Relaxed crystal structures

Mg2C3 (C2/m), relaxed in r2SCAN:
{"group": "C2/m", "cell": {"a": 4.773, "b": 4.678, "c": 5.012, "beta": 104.31}, "sites": [["Mg", "4i", 0.3083, 0, 0.6984], ["C", "2a", 0, 0, 0], ["C", "4i", 0.1957, 0, 0.2386]]}

Mg16CuC24 (C2), no spin, relaxed in r2SCAN:
{"group": "I2", "cell": {"a": 9.419, "b": 9.843, "c": 10.065, "beta": 104.15}, "sites": [["Cu", "2a", 0, 0.1278, 0], ["Mg", "4c", 0.1701, 0.9601, 0.1087], ["Mg", "4c", 0.6568, 0.0019, 0.0958], ["Mg", "4c", 0.1553, 0.5083, 0.0987], ["Mg", "4c", 0.6466, 0.5043, 0.0969], ["Mg", "4c", 0.402, 0.2509, 0.097], ["Mg", "4c", 0.8898, 0.2938, 0.1099], ["Mg", "4c", 0.4053, 0.7424, 0.0977], ["Mg", "4c", 0.9025, 0.7462, 0.0987], ["C", "4c", 0.0929, -0.0114, 0.8775], ["C", "4c", 0.5955, 0.0016, 0.8689], ["C", "4c", 0.1017, 0.5138, 0.8688], ["C", "4c", 0.5943, 0.4978, 0.868], ["C", "4c", 0.3474, 0.2504, 0.8698], ["C", "4c", 0.8557, 0.2625, 0.875], ["C", "4c", 0.3499, 0.7495, 0.869], ["C", "4c", 0.8395, 0.7397, 0.8656], ["C", "4c", 0.0004, -0.0065, 0.2456], ["C", "4c", 0.5032, 0.0072, 0.2492], ["C", "4c", 0.2419, 0.2488, 0.2442], ["C", "4c", 0.7491, 0.2475, 0.2509]]}

Mg16NiC24 (C2), no spin, relaxed in r2SCAN:
{"group": "I2", "cell": {"a": 9.741, "b": 9.583, "c": 9.867, "beta": 104.05}, "sites": [["Ni", "2a", 0, 0.1343, 0], ["Mg", "4c", 0.1736, 0.974, 0.1104], ["Mg", "4c", 0.6559, 0.0001, 0.0999], ["Mg", "4c", 0.157, 0.5051, 0.0994], ["Mg", "4c", 0.6472, 0.5035, 0.1006], ["Mg", "4c", 0.4043, 0.2508, 0.1018], ["Mg", "4c", 0.883, 0.2794, 0.1149], ["Mg", "4c", 0.4033, 0.7451, 0.1017], ["Mg", "4c", 0.9084, 0.7504, 0.0997], ["C", "4c", 0.1019, -0.0026, 0.8721], ["C", "4c", 0.5958, -0.0023, 0.8671], ["C", "4c", 0.1056, 0.507, 0.8671], ["C", "4c", 0.5987, 0.499, 0.865], ["C", "4c", 0.3533, 0.2504, 0.8656], ["C", "4c", 0.8514, 0.2474, 0.872], ["C", "4c", 0.3516, 0.7496, 0.8665], ["C", "4c", 0.8484, 0.7444, 0.8669], ["C", "4c", -0.0007, -0.0028, 0.2448], ["C", "4c", 0.5033, 0.0012, 0.2509], ["C", "4c", 0.2469, 0.2437, 0.2459], ["C", "4c", 0.7451, 0.2476, 0.2538]]}
